Relaxed structures: La0.5Y0.5ScO3/NaTa0.75Nb0.25O3 on SrTiO3(001)

Each layer is strained to the substrate's lattice, and an alloy is one ordered cell. In a superlattice, the layers' middles were held while the interfaces relaxed.

A superlattice of the two layers (La5Na13Nb3O72Sc11Ta10Y6), relaxed in r2SCAN:
120
Lattice="5.524 0 0 0 5.524 0 -0.0005 -0.0007 47.7479" pbc="T T T"
O 3.918 1.307 0.524
O 4.343 3.909 0.582
Y 5.432 2.495 2.033
O 2.144 2.892 2.031
O 0.478 0.275 2.071
La 2.802 5.336 2.076
O 4.461 3.848 3.56
O 3.88 1.136 3.681
Sc 5.522 0.012 4.106
Sc 2.791 2.788 4.117
O 1.676 4.441 4.518
O 1.092 1.71 4.63
La 2.705 0.256 6.149
O 3.446 2.647 6.148
Y 0.113 3.041 6.147
O 5.011 5.242 6.147
O 1.08 1.686 7.646
O 1.651 4.41 7.742
Sc 0 0 8.191
Sc 2.762 2.762 8.191
O 3.873 1.114 8.64
O 4.444 3.838 8.736
O 0.519 0.286 10.239
Y 5.415 2.487 10.239
O 2.08 2.89 10.239
La 2.821 5.277 10.239
O 4.444 3.838 11.742
O 3.873 1.114 11.838
Sc 0 0 12.287
Sc 2.762 2.762 12.287
O 1.651 4.41 12.736
O 1.08 1.686 12.832
La 2.703 0.247 14.335
O 3.444 2.634 14.335
Y 0.109 3.037 14.335
O 5.005 5.238 14.335
O 1.082 1.678 15.834
O 1.636 4.399 15.921
Sc 5.52 0.001 16.395
Sc 2.754 2.764 16.401
O 3.858 1.106 16.831
O 4.427 3.845 16.989
O 0.522 0.277 18.442
Y 5.395 2.491 18.505
O 2.075 2.907 18.451
La 2.824 5.291 18.461
O 3.909 1.184 19.952
O 4.443 3.839 20.094
Sc 0.013 0.039 20.481
Sc 2.707 2.752 20.489
O 1.005 1.739 20.933
O 1.567 4.369 20.997
Y 0.086 3.11 22.317
Na 2.682 0.225 22.408
O 3.351 2.621 22.589
O 4.994 5.345 22.591
O 1.089 1.621 24.041
O 1.491 4.262 24.078
Ta 5.461 0.081 24.437
Ta 2.799 2.802 24.437
O 3.874 1.142 24.818
O 4.332 3.917 24.782
O 0.41 0.095 26.381
O 2.351 2.843 26.388
Na 5.503 2.633 26.456
Na 2.779 5.351 26.481
O 4.326 3.991 28.046
O 3.966 1.226 28.057
Nb 2.742 2.688 28.328
Ta 0.016 5.457 28.328
O 1.181 1.597 28.604
O 1.581 4.363 28.6
Na 2.755 0.075 30.301
O 3.133 2.712 30.276
Na 0.007 2.845 30.301
O 5.153 5.473 30.274
O 1.205 1.555 31.953
O 1.557 4.317 31.954
Ta 0 0 32.227
Ta 2.762 2.762 32.227
O 3.967 1.206 32.5
O 4.319 3.968 32.5
O 0.38 0.066 34.167
Na 5.499 2.644 34.17
O 2.381 2.828 34.166
Na 2.785 5.404 34.17
O 3.962 1.2 35.835
O 4.326 3.964 35.835
Ta 0 0 36.107
Nb 2.762 2.762 36.107
O 1.198 1.56 36.379
O 1.561 4.323 36.379
Na 2.738 0.119 38.044
O 3.143 2.695 38.048
Na 0.024 2.88 38.044
O 5.143 5.457 38.047
O 1.205 1.541 39.711
O 1.546 4.299 39.711
Ta 5.514 0.011 40.01
Ta 2.756 2.774 39.972
O 3.961 1.203 40.256
O 4.301 3.961 40.258
O 0.368 0.031 41.922
Na 5.503 2.668 41.907
O 2.36 2.79 41.927
Na 2.753 5.453 41.91
O 3.936 1.16 43.589
O 4.323 3.904 43.574
Nb 2.768 2.818 43.829
Ta 5.491 0.052 43.918
O 1.562 4.279 44.138
O 1.195 1.519 44.165
Na 2.735 0.16 45.719
Na 0.003 2.915 45.737
O 3.167 2.651 45.841
O 5.085 5.363 45.764
O 1.089 1.801 47.558
O 1.806 4.511 47.556
Sc 0.015 0.001 47.74
Ta 2.703 2.797 47.702
